Relaxed structures from a DFT study of HF adsorbed on Si-terminated IrSi(011) (axes b < a < c)

They can include metastable forms and reference structures, such as a clean host or a free molecule. Learned potentials proposed many of the starting structures, and made any amorphous part.

A slab (FHIr48Si48), relaxed in rev-vdW-DF2 with the first 48 atoms held:
98
Lattice="13.176 0 0 -5.5698 11.9409 0 0 0 22.5" pbc="T T F"
Si 6.923 2.416 6
Si -0.296 2.818 6
Si 2.237 5.401 6
Si 8.194 5.803 6
Si -2.449 8.386 6
Si 3.507 8.788 6
Si 6.04 11.371 6
Si -1.179 11.774 6
Ir 0.398 0.6 6.788
Ir 4.62 2.107 6.788
Ir 8.888 3.585 6.788
Ir -0.066 5.092 6.788
Ir 4.201 6.571 6.788
Ir 8.423 8.078 6.788
Ir -0.485 9.556 6.788
Ir 3.737 11.063 6.788
Ir 6.696 0.194 7.05
Ir 10.963 1.672 7.05
Ir 2.009 3.179 7.05
Ir 6.277 4.657 7.05
Ir -2.677 6.164 7.05
Ir 1.59 7.643 7.05
Ir 5.812 9.15 7.05
Ir -3.096 10.628 7.05
Si 2.703 0.961 7.837
Si 8.66 1.364 7.837
Si 11.193 3.947 7.837
Si 3.973 4.349 7.837
Si 6.506 6.932 7.837
Si -0.713 7.334 7.837
Si 1.82 9.917 7.837
Si 7.777 10.319 7.837
Si 12.434 0.724 8.916
Si 5.215 1.126 8.916
Si 7.747 3.709 8.916
Si 0.528 4.111 8.916
Si 3.061 6.694 8.916
Si 9.018 7.096 8.916
Si -1.625 9.68 8.916
Si 4.331 10.082 8.916
Ir 10.131 0.415 9.704
Ir 1.222 1.894 9.704
Ir 5.444 3.401 9.704
Ir 9.712 4.879 9.704
Ir 0.758 6.386 9.704
Ir 5.025 7.864 9.704
Ir -3.929 9.371 9.704
Ir 0.339 10.849 9.704
Ir 7.525 1.505 9.911
Ir -1.376 2.978 9.911
Ir 2.839 4.489 9.914
Ir 7.114 5.962 9.912
Ir -1.848 7.475 9.912
Ir 2.428 8.948 9.911
Ir 6.642 10.461 9.913
Ir -2.259 11.931 9.91
Si 3.519 2.271 10.74
Si 9.505 2.655 10.749
Si -1.172 5.259 10.749
Si 4.819 5.64 10.749
Si 7.318 8.245 10.749
Si 0.133 8.625 10.75
Si 2.631 11.23 10.748
Si -4.553 11.61 10.747
Si 0.119 2.165 11.881
Si 6.154 2.521 11.883
Si 8.612 5.151 11.884
Si 1.465 5.507 11.88
Si 3.926 8.136 11.883
Si -3.219 8.49 11.884
Si -0.761 11.12 11.883
Si 5.269 11.475 11.883
Ir 6.861 0.309 12.594
Ir 10.992 1.874 12.595
Ir 2.164 3.295 12.604
Ir 6.306 4.858 12.599
Ir -2.509 6.277 12.597
Ir 1.621 7.845 12.596
Ir 5.979 9.263 12.598
Ir -3.067 10.829 12.595
Ir 4.21 1.37 12.807
Ir 8.388 2.907 12.815
Ir -0.475 4.357 12.817
Ir 3.701 5.892 12.811
Ir 8.017 7.339 12.814
Ir -0.984 8.877 12.816
Ir 3.33 10.325 12.814
Ir 7.504 11.861 12.811
Si 9.113 0.668 13.418
Si 1.874 1.082 13.419
Si 4.425 3.651 13.412
Si 10.367 4.066 13.421
Si -0.259 6.64 13.423
Si 5.68 7.05 13.42
Si 8.231 9.623 13.418
Si 0.995 10.036 13.419
H 1.606 4.149 14.865
F 1.494 4.482 15.753

A slab (FHIr48Si48), relaxed in rev-vdW-DF2 with the first 48 atoms held:
98
Lattice="13.176 0 0 -5.5698 11.9409 0 0 0 22.5" pbc="T T F"
Si 6.923 2.416 6
Si -0.296 2.818 6
Si 2.237 5.401 6
Si 8.194 5.803 6
Si -2.449 8.386 6
Si 3.507 8.788 6
Si 6.04 11.371 6
Si -1.179 11.774 6
Ir 0.398 0.6 6.788
Ir 4.62 2.107 6.788
Ir 8.888 3.585 6.788
Ir -0.066 5.092 6.788
Ir 4.201 6.571 6.788
Ir 8.423 8.078 6.788
Ir -0.485 9.556 6.788
Ir 3.737 11.063 6.788
Ir 6.696 0.194 7.05
Ir 10.963 1.672 7.05
Ir 2.009 3.179 7.05
Ir 6.277 4.657 7.05
Ir -2.677 6.164 7.05
Ir 1.59 7.643 7.05
Ir 5.812 9.15 7.05
Ir -3.096 10.628 7.05
Si 2.703 0.961 7.837
Si 8.66 1.364 7.837
Si 11.193 3.947 7.837
Si 3.973 4.349 7.837
Si 6.506 6.932 7.837
Si -0.713 7.334 7.837
Si 1.82 9.917 7.837
Si 7.777 10.319 7.837
Si 12.434 0.724 8.916
Si 5.215 1.126 8.916
Si 7.747 3.709 8.916
Si 0.528 4.111 8.916
Si 3.061 6.694 8.916
Si 9.018 7.096 8.916
Si -1.625 9.68 8.916
Si 4.331 10.082 8.916
Ir 10.131 0.415 9.704
Ir 1.222 1.894 9.704
Ir 5.444 3.401 9.704
Ir 9.712 4.879 9.704
Ir 0.758 6.386 9.704
Ir 5.025 7.864 9.704
Ir -3.929 9.371 9.704
Ir 0.339 10.849 9.704
Ir 7.525 1.505 9.912
Ir -1.375 2.978 9.911
Ir 2.839 4.49 9.913
Ir 7.114 5.961 9.91
Ir -1.848 7.475 9.911
Ir 2.427 8.948 9.911
Ir 6.642 10.459 9.914
Ir -2.259 11.933 9.912
Si 3.515 2.274 10.749
Si -1.172 5.26 10.748
Si 4.82 5.64 10.748
Si 7.322 8.242 10.74
Si 0.132 8.626 10.749
Si 2.631 11.229 10.749
Si -4.553 11.61 10.749
Si 9.506 2.655 10.75
Si 0.123 2.166 11.883
Si 6.154 2.52 11.884
Si 8.612 5.15 11.883
Si 1.466 5.505 11.883
Si 3.923 8.136 11.882
Si -3.219 8.492 11.883
Si -0.76 11.122 11.884
Si 5.268 11.478 11.88
Ir 6.864 0.308 12.598
Ir 10.994 1.875 12.596
Ir 2.176 3.293 12.598
Ir 6.306 4.859 12.596
Ir -2.511 6.28 12.595
Ir 1.62 7.845 12.595
Ir 5.967 9.266 12.606
Ir -3.066 10.829 12.599
Ir 4.214 1.37 12.814
Ir 8.389 2.907 12.816
Ir -0.473 4.355 12.814
Ir 3.701 5.891 12.811
Ir 8.013 7.341 12.807
Ir -0.984 8.878 12.815
Ir 3.329 10.328 12.817
Ir 7.505 11.863 12.812
Si 9.115 0.67 13.423
Si 1.878 1.08 13.42
Si 4.428 3.653 13.418
Si 10.368 4.066 13.419
Si -0.26 6.639 13.418
Si 5.678 7.053 13.419
Si 8.228 9.623 13.412
Si 0.994 10.037 13.421
H 5.412 10.134 14.865
F 5.303 10.473 15.751

A slab (FHIr48Si48), relaxed in rev-vdW-DF2 with the first 48 atoms held:
98
Lattice="13.176 0 0 -5.5698 11.9409 0 0 0 22.5" pbc="T T F"
Si 6.923 2.416 6
Si -0.296 2.818 6
Si 2.237 5.401 6
Si 8.194 5.803 6
Si -2.449 8.386 6
Si 3.507 8.788 6
Si 6.04 11.371 6
Si -1.179 11.774 6
Ir 0.398 0.6 6.788
Ir 4.62 2.107 6.788
Ir 8.888 3.585 6.788
Ir -0.066 5.092 6.788
Ir 4.201 6.571 6.788
Ir 8.423 8.078 6.788
Ir -0.485 9.556 6.788
Ir 3.737 11.063 6.788
Ir 6.696 0.194 7.05
Ir 10.963 1.672 7.05
Ir 2.009 3.179 7.05
Ir 6.277 4.657 7.05
Ir -2.677 6.164 7.05
Ir 1.59 7.643 7.05
Ir 5.812 9.15 7.05
Ir -3.096 10.628 7.05
Si 2.703 0.961 7.837
Si 8.66 1.364 7.837
Si 11.193 3.947 7.837
Si 3.973 4.349 7.837
Si 6.506 6.932 7.837
Si -0.713 7.334 7.837
Si 1.82 9.917 7.837
Si 7.777 10.319 7.837
Si 12.434 0.724 8.916
Si 5.215 1.126 8.916
Si 7.747 3.709 8.916
Si 0.528 4.111 8.916
Si 3.061 6.694 8.916
Si 9.018 7.096 8.916
Si -1.625 9.68 8.916
Si 4.331 10.082 8.916
Ir 10.131 0.415 9.704
Ir 1.222 1.894 9.704
Ir 5.444 3.401 9.704
Ir 9.712 4.879 9.704
Ir 0.758 6.386 9.704
Ir 5.025 7.864 9.704
Ir -3.929 9.371 9.704
Ir 0.339 10.849 9.704
Ir 7.525 1.504 9.911
Ir -1.376 2.978 9.912
Ir 2.837 4.489 9.91
Ir 7.113 5.963 9.914
Ir -1.848 7.475 9.911
Ir 2.428 8.948 9.911
Ir 6.641 10.46 9.912
Ir -2.259 11.934 9.913
Si 3.516 2.274 10.748
Si 9.506 2.654 10.749
Si 4.816 5.642 10.74
Si 7.319 8.244 10.749
Si 0.134 8.624 10.748
Si 2.633 11.229 10.749
Si -4.553 11.61 10.749
Si -1.171 5.259 10.75
Si 0.124 2.165 11.884
Si 6.157 2.517 11.882
Si 8.617 5.149 11.88
Si 1.469 5.504 11.883
Si 3.929 8.136 11.883
Si -3.217 8.491 11.883
Si -0.758 11.119 11.883
Si 5.273 11.476 11.884
Ir 6.867 0.307 12.595
Ir 10.995 1.873 12.598
Ir 2.179 3.292 12.596
Ir 6.317 4.847 12.606
Ir -2.506 6.278 12.596
Ir 1.625 7.842 12.595
Ir 5.982 9.262 12.6
Ir -3.063 10.828 12.598
Ir 4.216 1.367 12.811
Ir 8.394 2.905 12.817
Ir -0.47 4.354 12.816
Ir 3.708 5.888 12.807
Ir 8.02 7.338 12.812
Ir -0.981 8.876 12.814
Ir 3.334 10.324 12.815
Ir 7.508 11.861 12.814
Si 9.117 0.666 13.421
Si 1.881 1.079 13.418
Si 4.433 3.649 13.419
Si 10.372 4.066 13.423
Si -0.256 6.638 13.419
Si 5.684 7.047 13.412
Si 8.233 9.621 13.42
Si 0.999 10.034 13.418
H 7.37 4.747 14.855
F 7.742 4.811 15.732

A slab (FHIr48Si48), relaxed in rev-vdW-DF2 with the first 48 atoms held:
98
Lattice="13.176 0 0 -5.5698 11.9409 0 0 0 22.5" pbc="T T F"
Si 6.923 2.416 6
Si -0.296 2.818 6
Si 2.237 5.401 6
Si 8.194 5.803 6
Si -2.449 8.386 6
Si 3.507 8.788 6
Si 6.04 11.371 6
Si -1.179 11.774 6
Ir 0.398 0.6 6.788
Ir 4.62 2.107 6.788
Ir 8.888 3.585 6.788
Ir -0.066 5.092 6.788
Ir 4.201 6.571 6.788
Ir 8.423 8.078 6.788
Ir -0.485 9.556 6.788
Ir 3.737 11.063 6.788
Ir 6.696 0.194 7.05
Ir 10.963 1.672 7.05
Ir 2.009 3.179 7.05
Ir 6.277 4.657 7.05
Ir -2.677 6.164 7.05
Ir 1.59 7.643 7.05
Ir 5.812 9.15 7.05
Ir -3.096 10.628 7.05
Si 2.703 0.961 7.837
Si 8.66 1.364 7.837
Si 11.193 3.947 7.837
Si 3.973 4.349 7.837
Si 6.506 6.932 7.837
Si -0.713 7.334 7.837
Si 1.82 9.917 7.837
Si 7.777 10.319 7.837
Si 12.434 0.724 8.916
Si 5.215 1.126 8.916
Si 7.747 3.709 8.916
Si 0.528 4.111 8.916
Si 3.061 6.694 8.916
Si 9.018 7.096 8.916
Si -1.625 9.68 8.916
Si 4.331 10.082 8.916
Ir 10.131 0.415 9.704
Ir 1.222 1.894 9.704
Ir 5.444 3.401 9.704
Ir 9.712 4.879 9.704
Ir 0.758 6.386 9.704
Ir 5.025 7.864 9.704
Ir -3.929 9.371 9.704
Ir 0.339 10.849 9.704
Ir 7.525 1.504 9.914
Ir -1.376 2.977 9.912
Ir 2.839 4.49 9.912
Ir 7.114 5.963 9.911
Ir -1.848 7.475 9.913
Ir 2.427 8.946 9.91
Ir 6.642 10.461 9.911
Ir -2.26 11.934 9.912
Si 3.515 2.274 10.749
Si 9.506 2.655 10.749
Si -1.172 5.259 10.749
Si 4.819 5.64 10.75
Si 7.317 8.245 10.748
Si 0.133 8.625 10.748
Si 2.636 11.227 10.74
Si -4.555 11.611 10.749
Si 0.123 2.166 11.884
Si 6.151 2.522 11.88
Si 8.613 5.151 11.883
Si 1.468 5.505 11.884
Si 3.926 8.135 11.883
Si -3.221 8.49 11.883
Si -0.763 11.121 11.882
Si 5.27 11.477 11.883
Ir 6.85 0.31 12.606
Ir 10.993 1.873 12.599
Ir 2.178 3.292 12.597
Ir 6.307 4.859 12.596
Ir -2.51 6.278 12.598
Ir 1.62 7.844 12.595
Ir 5.978 9.264 12.595
Ir -3.067 10.83 12.595
Ir 4.212 1.371 12.817
Ir 8.388 2.907 12.811
Ir -0.473 4.354 12.814
Ir 3.703 5.892 12.816
Ir 8.016 7.34 12.814
Ir -0.985 8.876 12.811
Ir 3.326 10.326 12.807
Ir 7.505 11.862 12.815
Si 9.112 0.666 13.412
Si 1.877 1.08 13.421
Si 4.428 3.655 13.423
Si 10.367 4.065 13.42
Si -0.259 6.638 13.418
Si 5.681 7.051 13.419
Si 8.229 9.624 13.418
Si 0.991 10.037 13.419
H 6.302 1.195 14.863
F 6.201 1.542 15.747
